Relaxed surfaces of Mn3TiTc2O9 (Cc)

Miller indices refer to the conventional cell with roughly a = 9.6 Å, b = 5.3 Å, c = 13.0 Å, beta = 92.3°. A slab's termination, or an adsorbate's site, needn't be the most stable one. Unless it was free, the lattice is the bulk crystal's, which may come from another functional.

A (310) slab (24 Mn, 72 O, 16 Tc and 8 Ti atoms, net moment 4 μB), relaxed in r2SCAN+U with the first 48 atoms held:
120
Lattice="9.2397 0 0 -0.2727 12.9737 0 0 0 25.7111" pbc="T T F"
O 7.775 1.75 11.109
O 3.932 2.906 11.134
O 1.499 6.109 11.119
O 6.954 7.225 11.107
O 4.541 10.446 11.131
O 0.662 11.571 11.125
Tc 5.877 2.33 11.25
Tc 5.759 8.817 11.239
Tc 2.639 10.973 11.238
Ti 9.048 0.129 11.284
Tc 2.749 4.485 11.254
Ti 8.895 6.615 11.294
Mn 3.065 1.073 11.64
Mn 9.136 3.21 11.603
Mn 6.031 5.451 11.625
Mn 2.942 7.56 11.632
Mn -0.195 9.698 11.576
Mn 5.927 11.939 11.606
O 5.263 0.7 12.222
O 1.041 1.277 12.194
O 8.286 5.048 12.194
O 4.057 5.637 12.215
O 2.041 9.356 12.206
O 7.073 9.927 12.211
O -0.133 7.742 12.828
O 7.794 12.537 12.834
O 6.108 3.417 12.883
O 1.801 3.899 12.887
O 4.785 8.177 12.851
O 2.861 12.102 12.862
O 3.29 1.656 13.848
O 2.469 7.131 13.846
O 8.686 2.812 13.873
O 6.253 6.014 13.858
O 0.056 10.352 13.869
O 5.416 11.477 13.863
Ti 4.563 0.035 14.023
Tc 1.392 2.236 13.989
Tc 7.503 4.391 13.993
Ti 4.409 6.521 14.033
Tc 1.273 8.723 13.977
Tc 7.393 10.878 13.977
Mn 4.651 3.116 14.342
Mn 4.559 9.604 14.315
Mn 1.442 11.844 14.344
Mn 7.819 0.979 14.379
Mn 1.546 5.357 14.364
Mn 7.697 7.466 14.371
O -0.068 7.65 7.416
O 7.527 12.723 7.416
O 1.638 4.102 7.48
Mn 0.988 5.975 7.913
O 2.668 7.407 7.979
O 3.135 1.688 8.167
O 5.001 11.769 8.194
O 5.961 6.26 8.307
Tc 1.116 8.859 8.316
O 8.984 10.454 8.294
Tc 7.187 11.235 8.421
Tc 1.219 2.635 8.506
O 8.506 3.108 8.482
Ti 4.34 0.294 8.722
Tc 7.313 4.669 8.675
Mn 7.732 1.226 8.821
Ti 4.18 6.645 8.76
Mn 7.576 7.783 8.799
Mn 4.228 3.23 8.971
Mn 4.356 9.948 8.963
Mn 0.976 11.911 8.995
O 8.712 5.787 9.339
O 6.359 9.417 9.296
O 2.359 10.214 9.323
O 5.628 1.395 9.385
O 0.518 0.761 9.454
O 3.583 5.092 9.466
O 6.071 3.921 10.05
O 4.317 7.875 10.104
O 7.321 12.105 10.132
O 3.054 12.66 10.098
O 1.443 3.322 10.242
O -0.03 8.255 10.173
O 3.774 4.95 14.769
O 0.759 0.583 14.896
O 5.808 1.216 14.859
O 8.825 5.555 14.923
O 6.853 9.247 14.938
O 2.556 9.92 14.867
O 3.268 12.426 15.511
O 1.563 3.326 15.632
O 6.568 3.765 15.602
O 4.696 7.635 15.562
O 0.277 8.084 15.591
O 7.618 11.966 15.637
O 4.766 10.192 16.508
Ti 0.253 0.094 16.626
Mn 8.908 9.728 16.582
O 8.069 1.45 16.704
O 4.158 2.612 16.668
Ti -0.116 6.232 16.656
O 0.837 11.371 16.701
Tc 6.118 2.106 16.819
Tc 3.053 4.268 16.766
O 1.784 5.969 16.787
Tc 6.01 8.611 16.846
Tc 2.846 10.614 16.813
O 7.35 7.035 16.856
Mn 6.099 11.664 17.032
Mn 0.164 2.957 17.201
Mn 3.409 0.708 17.27
Mn 6.399 5.112 17.391
Mn 3.421 7.224 17.356
O 5.599 0.481 17.511
O 2.402 9.009 17.498
O 1.35 1.152 17.558
O 8.614 4.783 17.571
O 4.381 5.405 17.56
O 7.184 9.891 17.586
O 3.137 11.781 18.118
O 6.402 3.183 18.196
O 5.069 7.99 18.22
